Relaxed structures from a DFT study of Sn at the coincidence interface of Cu(111) with Ta-terminated rock-salt TaN(111)

They can include metastable forms and reference structures, such as a clean host or a free molecule. Learned potentials proposed many of the starting structures, and made any amorphous part.

A periodic cell (Cu90N27SnTa36), relaxed in r2SCAN with the first 31 atoms held:
154
Lattice="8.849 2.1896 0 -6.3207 6.5687 0 -0.1344 -0.0832 24.7872" pbc="T T T"
N 7.215 2.768 20.003
N 2.068 4.055 20.027
N 5.17 4.877 20.002
N -0.067 6.263 20.035
N 3.069 7.155 19.972
N 1.239 1.227 20.11
N 4.241 1.917 20.127
N -2.952 5.534 20.111
N -0.879 3.367 20.163
Ta 1.726 5.855 21.244
Ta 2.958 0.715 21.276
Ta 5.993 1.456 21.348
Ta 3.802 3.659 21.331
Ta 0.859 2.966 21.392
Ta -4.254 4.325 21.374
Ta -1.238 5.134 21.383
Ta -6.3 6.526 21.372
Ta -2.135 2.138 21.494
Cu 2.815 2.217 23.488
Cu 1.881 4.418 23.471
Cu -4.516 6.466 23.514
Cu 0.386 6.465 23.469
Cu 2.893 6.743 23.49
Cu -1.986 6.762 23.5
Cu 0.352 1.827 23.629
Cu 7.64 2.165 23.6
Cu 5.226 2.514 23.591
Cu -0.539 4.129 23.614
Cu -2.955 4.54 23.603
Cu 4.375 4.782 23.573
Cu -2.065 2.259 23.967
Cu 3.163 3.789 0.802
Cu -0.683 5.915 0.811
Cu 1.847 5.958 0.795
Cu 3.069 8.186 0.813
Cu 1.872 1.551 0.88
Cu 4.343 1.588 0.871
Cu 0.671 3.701 0.9
Cu -3.184 5.996 0.881
Cu 4.397 6.064 0.872
Cu 0.484 8.114 0.886
Cu -0.679 1.534 1.027
Cu -1.903 3.812 1.028
Cu 5.599 3.794 1.009
Cu 1.879 3.035 2.949
Cu 0.585 5.229 2.9
Cu 3.109 5.232 2.889
Cu -4.486 5.255 2.937
Cu -0.7 7.396 2.943
Cu 1.843 7.416 2.893
Cu 0.609 0.845 2.978
Cu 3.113 0.852 2.972
Cu -0.656 3.044 2.995
Cu 4.358 3.025 2.971
Cu 6.891 3.016 2.991
Cu 5.623 5.249 2.988
Cu -1.951 5.257 2.983
Cu -1.948 2.306 5.003
Cu 0.593 2.316 5.021
Cu 3.111 2.303 5.047
Cu 5.637 2.288 5.016
Cu 8.179 2.291 5.002
Cu -3.23 4.502 5.016
Cu -0.68 4.514 5.011
Cu 1.845 4.503 4.988
Cu 4.351 4.492 5.002
Cu -4.474 6.686 5.043
Cu -1.951 6.687 5.048
Cu 0.586 6.679 4.985
Cu 3.1 6.681 4.981
Cu -0.683 1.555 7.027
Cu -1.944 3.774 7.029
Cu 5.614 3.77 7.022
Cu 1.807 1.593 7.094
Cu 4.406 1.593 7.097
Cu 0.59 3.792 7.064
Cu 3.076 3.775 7.101
Cu -5.74 5.923 7.096
Cu -3.217 5.913 7.092
Cu -0.661 5.971 7.097
Cu 1.843 5.952 7.079
Cu 4.334 5.951 7.059
Cu 0.597 8.113 7.055
Cu -0.648 3.002 9.013
Cu 6.844 3 9.001
Cu 5.624 5.273 9.016
Cu 0.465 0.746 9.177
Cu 4.341 3.171 9.175
Cu -1.817 5.178 9.164
Cu 0.616 5.233 9.199
Cu 3.076 5.249 9.205
Cu 1.828 7.37 9.195
Sn 3.105 0.845 9.279
Cu 1.758 3.089 9.279
Cu -4.493 5.127 9.277
Cu -0.601 7.447 9.282
Cu -1.966 2.283 10.843
Cu -0.398 4.194 11.248
Cu 0.42 1.922 11.308
Cu 7.722 2.192 11.256
Cu 5.346 2.609 11.32
Cu -2.802 4.549 11.289
Cu 4.476 4.892 11.289
Cu 2.01 4.526 11.406
Cu -4.409 6.512 11.437
Cu 0.499 6.511 11.412
Cu 2.977 6.824 11.409
Cu 2.905 2.333 11.45
Cu -1.851 6.816 11.454
Ta -1.943 2.353 13.32
Ta 0.194 0.16 13.479
Ta 5.995 1.516 13.546
Ta 1.018 3.068 13.534
Ta 3.912 3.713 13.544
Ta -4.089 4.544 13.492
Ta -1.138 5.25 13.528
Ta 3.099 0.868 13.611
Ta 1.816 5.946 13.702
N 5.699 3.341 14.664
N 1.444 7.803 14.733
N -0.334 1.831 14.761
N -2.402 3.963 14.764
N 3.647 5.48 14.771
N -4.504 6.194 14.825
N 0.401 4.62 14.919
N 2.618 2.497 14.957
N -1.612 6.882 14.956
Ta 2.247 4.328 15.993
Ta 0.214 6.476 16.006
Ta 3.055 7.152 16.148
Ta 1.236 1.199 16.202
Ta 4.471 2.172 16.166
Ta 7.247 2.805 16.151
Ta -0.877 3.363 16.21
Ta 5.231 4.919 16.154
Ta -2.949 5.557 16.208
N 3.105 0.868 17.189
N 1.02 3.05 17.274
N -1.104 5.266 17.268
N 3.752 3.785 17.45
N 1.735 5.872 17.503
N -0.285 7.967 17.48
N -0.029 -0.034 17.607
N -4.232 4.331 17.593
N -2.109 2.154 17.68
Ta -0.273 1.839 18.716
Ta 2.551 2.355 18.706
Ta 5.401 3.086 18.707
Ta -2.368 4.008 18.711
Ta 0.351 4.538 18.707
Ta -4.47 6.22 18.667
Ta -1.756 6.801 18.709
Ta 3.378 5.323 18.891
Ta 1.251 7.529 18.908

A periodic cell (Cu90N27SnTa36), relaxed in r2SCAN with the first 31 atoms held:
154
Lattice="8.849 2.1896 0 -6.3207 6.5687 0 -0.1344 -0.0832 24.7872" pbc="T T T"
N 7.215 2.768 20.003
N 2.068 4.055 20.027
N 5.17 4.877 20.002
N -0.067 6.263 20.035
N 3.069 7.155 19.972
N 1.239 1.227 20.11
N 4.241 1.917 20.127
N -2.952 5.534 20.111
N -0.879 3.367 20.163
Ta 1.726 5.855 21.244
Ta 2.958 0.715 21.276
Ta 5.993 1.456 21.348
Ta 3.802 3.659 21.331
Ta 0.859 2.966 21.392
Ta -4.254 4.325 21.374
Ta -1.238 5.134 21.383
Ta -6.3 6.526 21.372
Ta -2.135 2.138 21.494
Cu 2.815 2.217 23.488
Cu 1.881 4.418 23.471
Cu -4.516 6.466 23.514
Cu 0.386 6.465 23.469
Cu 2.893 6.743 23.49
Cu -1.986 6.762 23.5
Cu 0.352 1.827 23.629
Cu 7.64 2.165 23.6
Cu 5.226 2.514 23.591
Cu -0.539 4.129 23.614
Cu -2.955 4.54 23.603
Cu 4.375 4.782 23.573
Cu -2.065 2.259 23.967
Cu 3.165 3.789 0.8
Cu -0.682 5.914 0.807
Cu -5.777 5.995 0.809
Cu 1.85 5.957 0.791
Cu 1.875 1.55 0.878
Cu 4.344 1.589 0.87
Cu 0.673 3.697 0.894
Cu -3.182 5.996 0.879
Cu 4.4 6.064 0.872
Cu 0.485 8.113 0.882
Cu -0.677 1.531 1.023
Cu -1.901 3.811 1.026
Cu 5.599 3.794 1.008
Cu 1.881 3.034 2.944
Cu 0.588 5.225 2.889
Cu 3.113 5.234 2.885
Cu -4.479 5.257 2.934
Cu -0.698 7.397 2.935
Cu 1.848 7.415 2.884
Cu 0.613 0.843 2.972
Cu 3.116 0.854 2.971
Cu -0.654 3.038 2.991
Cu 4.359 3.029 2.971
Cu 6.893 3.016 2.986
Cu 5.627 5.25 2.988
Cu -1.946 5.257 2.977
Cu -1.947 2.302 5.004
Cu 0.603 2.312 5.015
Cu 3.112 2.309 5.047
Cu 5.634 2.289 5.008
Cu 8.184 2.292 4.99
Cu -3.222 4.512 5.013
Cu -0.674 4.507 4.997
Cu 1.853 4.506 4.977
Cu 4.357 4.498 5.004
Cu -4.468 6.693 5.041
Cu -1.948 6.69 5.036
Cu 0.591 6.676 4.963
Cu 3.109 6.688 4.973
Cu -0.665 1.56 7.018
Cu -1.947 3.768 7.019
Cu 0.605 3.791 7.042
Cu 5.611 3.753 7.024
Cu 0.606 8.117 7.017
Cu 1.837 1.589 7.118
Cu 4.373 1.578 7.101
Cu 3.088 3.772 7.101
Cu -5.724 5.937 7.086
Cu -3.217 5.954 7.102
Cu -0.661 5.964 7.056
Cu 1.855 5.956 7.06
Cu 4.347 5.961 7.056
Cu -0.624 3.027 8.995
Cu 6.886 3.001 8.98
Cu 5.62 5.239 9.017
Cu 3.064 0.863 9.14
Cu -1.876 5.198 9.076
Cu -0.617 7.461 9.105
Cu 0.556 0.767 9.155
Cu 1.804 3.033 9.233
Cu 4.318 3.083 9.165
Cu -4.447 5.18 9.22
Cu 0.627 5.223 9.164
Cu 3.097 5.238 9.185
Cu 1.863 7.378 9.163
Cu -1.898 2.281 10.823
Cu 7.849 2.216 11.208
Cu -2.896 4.437 11.226
Sn -1.857 6.774 11.236
Cu 0.474 1.998 11.261
Cu 5.468 2.638 11.288
Cu -0.426 4.235 11.254
Cu 4.455 4.791 11.266
Cu -4.468 6.566 11.336
Cu 2.948 2.347 11.372
Cu 1.991 4.502 11.376
Cu 0.632 6.557 11.367
Cu 3.068 6.782 11.383
Ta -1.955 2.352 13.306
Ta 0.202 0.172 13.462
Ta 6.001 1.519 13.548
Ta 1.014 3.068 13.531
Ta 3.907 3.707 13.543
Ta -4.082 4.547 13.502
Ta 3.071 0.868 13.615
Ta -1.14 5.24 13.559
Ta 1.815 5.944 13.677
N 5.698 3.338 14.667
N 1.446 7.797 14.711
N -0.343 1.83 14.756
N -2.405 3.952 14.783
N 3.645 5.478 14.753
N 0.414 4.631 14.935
N -4.521 6.182 14.852
N 2.613 2.497 14.961
N -1.61 6.889 14.975
Ta 2.257 4.334 16.01
Ta 0.229 6.488 16.037
Ta 7.245 2.791 16.144
Ta 3.01 7.117 16.144
Ta 1.224 1.206 16.203
Ta 4.465 2.174 16.169
Ta -0.873 3.36 16.214
Ta 5.218 4.905 16.157
Ta -2.938 5.56 16.225
N 3.095 0.87 17.193
N 1.02 3.051 17.277
N -1.099 5.262 17.275
N 3.748 3.779 17.464
N 1.725 5.86 17.529
N -0.292 7.975 17.494
N -4.242 4.336 17.578
N -6.34 6.526 17.602
N -2.109 2.149 17.672
Ta -0.276 1.832 18.715
Ta 2.547 2.353 18.708
Ta 5.398 3.091 18.712
Ta -2.378 4.006 18.707
Ta 0.351 4.532 18.712
Ta -4.466 6.219 18.669
Ta -1.76 6.797 18.709
Ta 3.376 5.328 18.889
Ta 1.253 7.531 18.911

A periodic cell (Cu90N27SnTa36), relaxed in r2SCAN with the first 31 atoms held:
154
Lattice="8.849 2.1896 0 -6.3207 6.5687 0 -0.1344 -0.0832 24.7872" pbc="T T T"
N 7.215 2.768 20.003
N 2.068 4.055 20.027
N 5.17 4.877 20.002
N -0.067 6.263 20.035
N 3.069 7.155 19.972
N 1.239 1.227 20.11
N 4.241 1.917 20.127
N -2.952 5.534 20.111
N -0.879 3.367 20.163
Ta 1.726 5.855 21.244
Ta 2.958 0.715 21.276
Ta 5.993 1.456 21.348
Ta 3.802 3.659 21.331
Ta 0.859 2.966 21.392
Ta -4.254 4.325 21.374
Ta -1.238 5.134 21.383
Ta -6.3 6.526 21.372
Ta -2.135 2.138 21.494
Cu 2.815 2.217 23.488
Cu 1.881 4.418 23.471
Cu -4.516 6.466 23.514
Cu 0.386 6.465 23.469
Cu 2.893 6.743 23.49
Cu -1.986 6.762 23.5
Cu 0.352 1.827 23.629
Cu 7.64 2.165 23.6
Cu 5.226 2.514 23.591
Cu -0.539 4.129 23.614
Cu -2.955 4.54 23.603
Cu 4.375 4.782 23.573
Cu -2.065 2.259 23.967
Cu 3.162 3.792 0.799
Cu -0.682 5.92 0.809
Cu -5.779 6.002 0.808
Cu 1.848 5.963 0.788
Cu 1.874 1.554 0.881
Cu 4.343 1.593 0.872
Cu 0.672 3.703 0.899
Cu -3.179 6.002 0.88
Cu 4.401 6.071 0.867
Cu 0.482 8.122 0.882
Cu -0.677 1.54 1.031
Cu -1.9 3.817 1.03
Cu 5.597 3.8 1.007
Cu 0.588 5.235 2.892
Cu 3.11 5.241 2.873
Cu -4.478 5.264 2.928
Cu -0.701 7.408 2.938
Cu 1.842 7.427 2.879
Cu 0.612 0.85 2.978
Cu 3.118 0.859 2.98
Cu 1.879 3.037 2.95
Cu 4.354 3.035 2.969
Cu 6.888 3.029 2.991
Cu -0.653 3.051 3.003
Cu -1.944 5.267 2.986
Cu 5.626 5.258 2.987
Cu 3.101 6.697 4.949
Cu -1.949 2.32 5.013
Cu 0.6 2.314 5.033
Cu 5.621 2.305 5.012
Cu 8.174 2.304 4.989
Cu -3.218 4.523 5.015
Cu -0.669 4.524 5.016
Cu 1.849 4.508 4.969
Cu 4.349 4.509 4.989
Cu -4.465 6.697 5.045
Cu 0.584 6.691 4.964
Cu 3.111 2.308 5.059
Cu -1.941 6.703 5.058
Cu -0.68 1.565 7.033
Cu -1.938 3.8 7.038
Cu 5.598 3.781 7.016
Cu 1.84 5.959 7.029
Cu 4.34 5.977 7.02
Cu 0.57 8.135 7.016
Cu 1.844 1.58 7.144
Cu 4.376 1.587 7.149
Cu 0.604 3.791 7.057
Cu 3.082 3.77 7.085
Cu -5.737 5.95 7.055
Cu -3.194 5.974 7.115
Cu -0.66 5.985 7.105
Cu -0.643 3.019 9.008
Cu 6.832 3.01 8.986
Cu 5.613 5.278 8.992
Cu -4.419 5.232 9.12
Cu 3.086 5.225 9.114
Cu 1.777 7.415 9.058
Cu 0.543 0.776 9.156
Cu 3.114 0.863 9.232
Cu 1.791 3.026 9.239
Cu 4.304 3.098 9.167
Cu 0.599 5.226 9.177
Cu -1.868 5.255 9.169
Cu -0.682 7.456 9.248
Cu -1.974 2.301 10.822
Cu 7.7 2.273 11.248
Cu -0.469 4.223 11.226
Cu 0.438 1.983 11.273
Cu 5.357 2.516 11.286
Cu -2.87 4.538 11.265
Cu 4.502 4.746 11.263
Cu -4.344 6.634 11.329
Sn 3.003 6.83 11.274
Cu 2.95 2.322 11.359
Cu 1.936 4.446 11.395
Cu 0.422 6.529 11.418
Cu -1.909 6.792 11.358
Ta -1.945 2.35 13.304
Ta 0.199 0.172 13.473
Ta 1.008 3.06 13.538
Ta 3.901 3.691 13.548
Ta -4.074 4.529 13.534
Ta -1.147 5.253 13.508
Ta 3.103 0.874 13.573
Ta 5.995 1.516 13.564
Ta 1.797 5.922 13.745
N 5.699 3.349 14.66
N 1.457 7.808 14.741
N -0.338 1.819 14.762
N -2.39 3.958 14.766
N 3.641 5.472 14.797
N -4.499 6.206 14.822
N 0.383 4.612 14.915
N -1.623 6.875 14.948
N 2.613 2.484 14.954
Ta 2.234 4.315 15.991
Ta 0.204 6.47 15.999
Ta 1.244 1.196 16.208
Ta 4.469 2.164 16.158
Ta 7.242 2.812 16.157
Ta -0.878 3.358 16.213
Ta 5.244 4.916 16.163
Ta -2.952 5.557 16.209
Ta 3.062 7.166 16.16
N 3.111 0.866 17.191
N 1.018 3.047 17.275
N -1.107 5.264 17.266
N 3.755 3.784 17.442
N 1.736 5.871 17.494
N -0.285 7.963 17.476
N -0.037 -0.029 17.611
N -4.229 4.324 17.596
N -2.11 2.153 17.689
Ta -0.272 1.84 18.719
Ta 2.552 2.356 18.706
Ta 5.402 3.081 18.706
Ta -2.369 4.01 18.715
Ta 0.353 4.539 18.707
Ta -4.473 6.216 18.663
Ta -1.754 6.801 18.711
Ta 3.378 5.32 18.888
Ta 1.249 7.526 18.904

A periodic cell (Cu90N27SnTa36), relaxed in r2SCAN with the first 31 atoms held:
154
Lattice="8.849 2.1896 0 -6.3207 6.5687 0 -0.1344 -0.0832 24.7872" pbc="T T T"
N 7.215 2.768 20.003
N 2.068 4.055 20.027
N 5.17 4.877 20.002
N -0.067 6.263 20.035
N 3.069 7.155 19.972
N 1.239 1.227 20.11
N 4.241 1.917 20.127
N -2.952 5.534 20.111
N -0.879 3.367 20.163
Ta 1.726 5.855 21.244
Ta 2.958 0.715 21.276
Ta 5.993 1.456 21.348
Ta 3.802 3.659 21.331
Ta 0.859 2.966 21.392
Ta -4.254 4.325 21.374
Ta -1.238 5.134 21.383
Ta -6.3 6.526 21.372
Ta -2.135 2.138 21.494
Cu 2.815 2.217 23.488
Cu 1.881 4.418 23.471
Cu -4.516 6.466 23.514
Cu 0.386 6.465 23.469
Cu 2.893 6.743 23.49
Cu -1.986 6.762 23.5
Cu 0.352 1.827 23.629
Cu 7.64 2.165 23.6
Cu 5.226 2.514 23.591
Cu -0.539 4.129 23.614
Cu -2.955 4.54 23.603
Cu 4.375 4.782 23.573
Cu -2.065 2.259 23.967
Cu 3.157 3.789 0.799
Cu -0.69 5.916 0.806
Cu 1.841 5.959 0.79
Cu 3.063 8.186 0.811
Cu 1.866 1.55 0.879
Cu 4.335 1.589 0.869
Cu 0.665 3.7 0.896
Cu -3.19 5.996 0.879
Cu 4.392 6.065 0.868
Cu 0.475 8.115 0.883
Cu -0.684 1.532 1.027
Cu -1.908 3.813 1.025
Cu 5.592 3.795 1.006
Cu 1.867 3.033 2.942
Cu 0.573 5.23 2.891
Cu 3.1 5.235 2.878
Cu -4.497 5.254 2.931
Cu -0.715 7.398 2.94
Cu 1.829 7.417 2.888
Cu 0.595 0.842 2.978
Cu 3.1 0.851 2.971
Cu -0.667 3.043 2.992
Cu 4.345 3.027 2.965
Cu 6.878 3.017 2.991
Cu -1.962 5.258 2.977
Cu 5.616 5.252 2.983
Cu -1.96 2.307 5.004
Cu 0.581 2.311 5.015
Cu 3.094 2.302 5.036
Cu 5.612 2.29 5.013
Cu 8.157 2.291 5.003
Cu -3.245 4.51 5.01
Cu -0.696 4.516 4.999
Cu 1.831 4.507 4.966
Cu 4.341 4.498 4.987
Cu -4.493 6.683 5.041
Cu -1.973 6.688 5.045
Cu 0.563 6.681 4.976
Cu 3.08 6.686 4.97
Cu -0.686 1.558 7.03
Cu -1.974 3.785 7.019
Cu 0.564 3.796 7.027
Cu 5.602 3.765 7.015
Cu 4.31 5.96 7.037
Cu 0.564 8.115 7.049
Cu 1.819 1.568 7.099
Cu 4.354 1.57 7.108
Cu 3.067 3.775 7.061
Cu -5.761 5.931 7.096
Cu -3.246 5.938 7.113
Cu -0.699 5.976 7.086
Cu 1.815 5.955 7.062
Cu -0.692 3.033 8.993
Cu 6.853 3 9.002
Cu 5.574 5.274 8.995
Cu 3.086 0.792 9.14
Cu 1.732 3.061 9.098
Cu 4.333 3.1 9.093
Cu -1.899 5.245 9.139
Cu 0.529 0.767 9.167
Cu -4.489 5.185 9.224
Cu 0.568 5.251 9.173
Cu 3.057 5.256 9.169
Cu 1.806 7.384 9.173
Cu -0.691 7.452 9.229
Cu -2.015 2.319 10.82
Cu 7.817 2.216 11.224
Sn 2.924 2.343 11.232
Cu -0.502 4.273 11.215
Cu -2.911 4.539 11.222
Cu 0.323 1.999 11.285
Cu 5.476 2.563 11.268
Cu 4.437 4.838 11.286
Cu 1.883 4.614 11.367
Cu -4.45 6.521 11.354
Cu 0.471 6.607 11.394
Cu -1.889 6.731 11.357
Cu 2.992 6.808 11.379
Ta -1.94 2.347 13.304
Ta 0.208 0.167 13.472
Ta 1.011 3.07 13.547
Ta -4.082 4.541 13.475
Ta -1.139 5.254 13.521
Ta 3.105 0.842 13.614
Ta 6.003 1.519 13.565
Ta 3.919 3.718 13.57
Ta 1.822 5.949 13.688
N 5.711 3.346 14.676
N 1.454 7.806 14.719
N -0.333 1.829 14.761
N -2.396 3.959 14.755
N 3.647 5.489 14.773
N -4.504 6.183 14.835
N 0.409 4.626 14.921
N 2.617 2.495 14.972
N -1.608 6.879 14.961
Ta 2.252 4.34 16.013
Ta 0.22 6.481 16.011
Ta 3.036 7.144 16.149
Ta 1.236 1.198 16.208
Ta 4.47 2.171 16.171
Ta 7.255 2.801 16.157
Ta -0.873 3.363 16.205
Ta 5.234 4.923 16.152
Ta -2.937 5.551 16.208
N 3.106 0.862 17.19
N 1.019 3.05 17.274
N -1.097 5.264 17.267
N 3.758 3.787 17.455
N 1.73 5.87 17.515
N -0.284 7.967 17.483
N -0.023 -0.037 17.613
N -4.237 4.337 17.587
N -2.11 2.155 17.678
Ta -0.273 1.837 18.717
Ta 2.551 2.354 18.705
Ta 5.403 3.085 18.709
Ta -2.371 4.01 18.711
Ta 0.35 4.537 18.709
Ta -4.466 6.224 18.67
Ta -1.752 6.799 18.707
Ta 3.379 5.325 18.893
Ta 1.253 7.526 18.905

A periodic cell (Cu90N27SnTa36), relaxed in r2SCAN with the first 31 atoms held:
154
Lattice="8.849 2.1896 0 -6.3207 6.5687 0 -0.1344 -0.0832 24.7872" pbc="T T T"
N 7.215 2.768 20.003
N 2.068 4.055 20.027
N 5.17 4.877 20.002
N -0.067 6.263 20.035
N 3.069 7.155 19.972
N 1.239 1.227 20.11
N 4.241 1.917 20.127
N -2.952 5.534 20.111
N -0.879 3.367 20.163
Ta 1.726 5.855 21.244
Ta 2.958 0.715 21.276
Ta 5.993 1.456 21.348
Ta 3.802 3.659 21.331
Ta 0.859 2.966 21.392
Ta -4.254 4.325 21.374
Ta -1.238 5.134 21.383
Ta -6.3 6.526 21.372
Ta -2.135 2.138 21.494
Cu 2.815 2.217 23.488
Cu 1.881 4.418 23.471
Cu -4.516 6.466 23.514
Cu 0.386 6.465 23.469
Cu 2.893 6.743 23.49
Cu -1.986 6.762 23.5
Cu 0.352 1.827 23.629
Cu 7.64 2.165 23.6
Cu 5.226 2.514 23.591
Cu -0.539 4.129 23.614
Cu -2.955 4.54 23.603
Cu 4.375 4.782 23.573
Cu -2.065 2.259 23.967
Cu 3.166 3.782 0.797
Cu -0.682 5.912 0.807
Cu 1.85 5.952 0.787
Cu 3.071 8.179 0.81
Cu 1.875 1.541 0.878
Cu 4.344 1.583 0.872
Cu 0.674 3.691 0.892
Cu -3.181 5.992 0.881
Cu 4.403 6.06 0.869
Cu 0.484 8.109 0.884
Cu -0.678 1.526 1.028
Cu -1.899 3.808 1.028
Cu 5.602 3.787 1.01
Cu 1.879 3.018 2.94
Cu -4.479 5.245 2.931
Cu 0.588 5.218 2.884
Cu 3.115 5.222 2.874
Cu -0.702 7.391 2.942
Cu 1.844 7.405 2.884
Cu 0.61 0.827 2.979
Cu 3.114 0.84 2.978
Cu -0.653 3.032 2.994
Cu 4.358 3.014 2.97
Cu 6.892 3.005 2.997
Cu 5.63 5.241 2.987
Cu -1.945 5.251 2.981
Cu -1.944 2.292 5.01
Cu 0.598 2.288 5.017
Cu 3.109 2.283 5.047
Cu 5.625 2.277 5.024
Cu 8.175 2.27 5.004
Cu -3.216 4.501 5.012
Cu -0.671 4.501 4.998
Cu 1.851 4.488 4.955
Cu 4.359 4.483 4.988
Cu 0.582 6.667 4.965
Cu 3.104 6.671 4.959
Cu -4.473 6.664 5.051
Cu -1.954 6.678 5.057
Cu -0.672 1.527 7.032
Cu -1.935 3.771 7.021
Cu 0.601 3.763 7.023
Cu 5.611 3.751 7.028
Cu 1.84 5.939 7.028
Cu 4.355 5.952 7.02
Cu 0.579 8.092 7.045
Cu 1.839 1.533 7.115
Cu 4.368 1.557 7.144
Cu 3.091 3.748 7.059
Cu -5.739 5.905 7.1
Cu -3.216 5.932 7.138
Cu -0.677 5.959 7.079
Cu -0.647 2.994 8.988
Cu 6.847 2.973 8.997
Cu 5.627 5.263 8.996
Cu 1.805 2.956 9.121
Cu -1.876 5.23 9.15
Cu 0.578 5.219 9.107
Cu 3.128 5.254 9.067
Cu 0.547 0.738 9.177
Cu 3.109 0.807 9.227
Cu 4.317 3.073 9.156
Cu -4.457 5.18 9.232
Cu -0.68 7.434 9.24
Cu 1.82 7.372 9.17
Cu -1.957 2.272 10.82
Cu 7.79 2.223 11.223
Cu -0.561 4.238 11.214
Cu -2.912 4.571 11.246
Cu 0.433 1.974 11.284
Cu 2.982 2.193 11.326
Cu 5.397 2.536 11.279
Sn 1.992 4.478 11.272
Cu 4.555 4.846 11.279
Cu -4.41 6.563 11.343
Cu 0.468 6.602 11.398
Cu -1.884 6.763 11.362
Cu 3.032 6.862 11.407
Ta -1.943 2.343 13.302
Ta 0.202 0.153 13.458
Ta 3.917 3.682 13.524
Ta -4.087 4.541 13.512
Ta -1.149 5.258 13.533
Ta 3.102 0.853 13.575
Ta 6.001 1.514 13.551
Ta 1.002 3.045 13.57
Ta 1.803 5.956 13.741
N 5.692 3.344 14.661
N -0.342 1.812 14.767
N -2.391 3.947 14.757
N 3.647 5.449 14.753
N -4.514 6.202 14.826
N 1.444 7.823 14.755
N 0.408 4.618 14.93
N 2.629 2.491 14.959
N -1.617 6.887 14.954
Ta 2.257 4.331 16.021
Ta 0.209 6.468 16.01
Ta 3.055 7.129 16.144
Ta 1.246 1.202 16.207
Ta 4.471 2.167 16.166
Ta 7.231 2.817 16.16
Ta -0.876 3.356 16.214
Ta 5.229 4.922 16.155
Ta -2.951 5.55 16.191
N 3.11 0.857 17.19
N 1.02 3.048 17.276
N -1.112 5.262 17.268
N 3.761 3.781 17.463
N 1.731 5.871 17.512
N -0.282 7.963 17.479
N -0.026 -0.039 17.589
N -4.23 4.335 17.596
N -2.114 2.164 17.689
Ta -0.274 1.835 18.715
Ta 2.548 2.35 18.705
Ta 5.408 3.078 18.708
Ta -2.37 4.012 18.715
Ta 0.351 4.535 18.707
Ta -4.469 6.223 18.668
Ta -1.754 6.804 18.709
Ta 3.378 5.327 18.896
Ta 1.253 7.527 18.903
